Relaxed structures: P-6m2 WC(11-20) on I4/mmm NbPd3(112)

2 cells of WC(11-20) on 1 of NbPd3(112), with [1-100] along [11-1]; the film is strained by −2.8% and −3.5% in the plane and +1.8% along its normal. The learned potential PET-MAD placed the film on the substrate, for up to three pairs of terminations. DFT then relaxed up to 6 Å on each side of the interface, with the rest of the substrate held and the rest of the film rigid, and the same atoms of each slab alone.

The interface (16 C, 6 Nb, 18 Pd and 16 W atoms), relaxed in r2SCAN+rVV10:
56
Lattice="4.8551 0 0 0 5.5102 0 0 0 38.4" pbc="T T F"
Pd 1.896 0.001 7.35
Pd 4.288 1.378 7.413
Pd 4.288 4.139 7.418
Nb 1.923 2.757 7.581
Nb 3.44 5.51 9.58
Pd 1.03 1.377 9.682
Pd 3.478 2.754 9.666
Pd 1.031 4.133 9.683
Pd 0.165 0 11.931
Pd 2.592 1.378 11.931
Nb 0.165 2.755 11.931
Pd 2.592 4.133 11.931
Nb 1.723 -0.001 14.223
Pd 4.164 1.376 14.172
Pd 1.73 2.755 14.206
Pd 4.164 4.133 14.172
Nb 3.358 2.754 16.414
Pd 3.267 5.509 16.371
Pd 0.833 1.382 16.487
Pd 0.833 4.127 16.487
Pd 2.473 1.362 18.56
Pd 2.473 4.145 18.559
Nb 4.83 5.508 19.099
Pd 4.795 2.753 19.195
C 0.682 1.342 20.789
W 2.264 2.753 20.793
C 0.682 4.164 20.788
W 2.279 5.508 20.861
W 4.716 2.753 22.221
W 4.711 5.508 22.241
C 3.075 1.387 22.264
C 3.075 4.119 22.264
C 0.633 1.382 23.73
W 2.276 2.753 23.743
C 0.633 4.125 23.73
W 2.273 5.508 23.754
C 3.067 1.375 25.219
W 4.7 2.753 25.211
C 3.067 4.131 25.219
W 4.702 5.508 25.213
C 0.634 1.375 26.698
W 2.272 2.754 26.697
C 0.634 4.13 26.698
W 2.272 5.509 26.697
C 3.065 1.374 28.168
W 4.701 2.753 28.171
C 3.065 4.129 28.168
W 4.701 5.508 28.171
C 0.64 1.373 29.664
W 2.282 2.754 29.674
C 0.64 4.128 29.664
W 2.282 5.509 29.674
C 3.168 1.373 30.985
C 3.168 4.128 30.985
W 4.635 2.753 31.061
W 4.635 5.508 31.061

The slab of I4/mmm NbPd3(112) alone (6 Nb and 18 Pd atoms), relaxed in r2SCAN+rVV10:
24
Lattice="4.8551 0 0 0 5.5102 0 0 0 25.6" pbc="T T F"
Pd 1.896 0.001 7.094
Pd 4.288 1.378 7.157
Pd 4.288 4.139 7.162
Nb 1.923 2.757 7.325
Nb 3.44 5.51 9.324
Pd 1.03 1.377 9.427
Pd 3.478 2.754 9.411
Pd 1.031 4.133 9.428
Pd 0.165 0 11.675
Pd 2.592 1.378 11.675
Nb 0.165 2.755 11.675
Pd 2.592 4.133 11.675
Nb 1.705 0 13.899
Pd 4.135 1.385 13.932
Pd 1.719 2.755 13.923
Pd 4.135 4.126 13.932
Pd 3.257 0 16.188
Pd 0.835 1.384 16.174
Pd 0.835 4.127 16.174
Nb 3.297 2.756 16.297
Nb 4.834 0.001 18.273
Pd 2.44 1.396 18.444
Pd 2.44 4.116 18.445
Pd 4.818 2.756 18.526

The strained slab of P-6m2 WC(11-20) alone (16 C and 16 W atoms), relaxed in r2SCAN+rVV10:
32
Lattice="4.8551 0 0 0 5.5102 0 0 0 24" pbc="T T F"
C 0.744 1.375 6.939
W 2.225 2.753 6.898
C 0.744 4.13 6.939
W 2.225 5.508 6.898
C 3.086 1.375 8.311
W 4.717 2.753 8.301
C 3.086 4.13 8.311
W 4.717 5.508 8.301
C 0.645 1.375 9.789
W 2.282 2.753 9.791
C 0.645 4.13 9.789
W 2.282 5.508 9.791
C 3.072 1.375 11.268
W 4.705 2.753 11.263
C 3.072 4.13 11.268
W 4.705 5.508 11.263
C 0.64 1.374 12.745
W 2.277 2.753 12.744
C 0.64 4.13 12.745
W 2.277 5.508 12.744
C 3.071 1.373 14.215
W 4.707 2.753 14.218
C 3.071 4.129 14.215
W 4.707 5.508 14.218
C 0.646 1.373 15.711
W 2.288 2.753 15.722
C 0.646 4.128 15.711
W 2.288 5.509 15.722
C 3.174 1.372 17.032
C 3.174 4.127 17.032
W 4.641 2.752 17.108
W 4.641 5.507 17.108
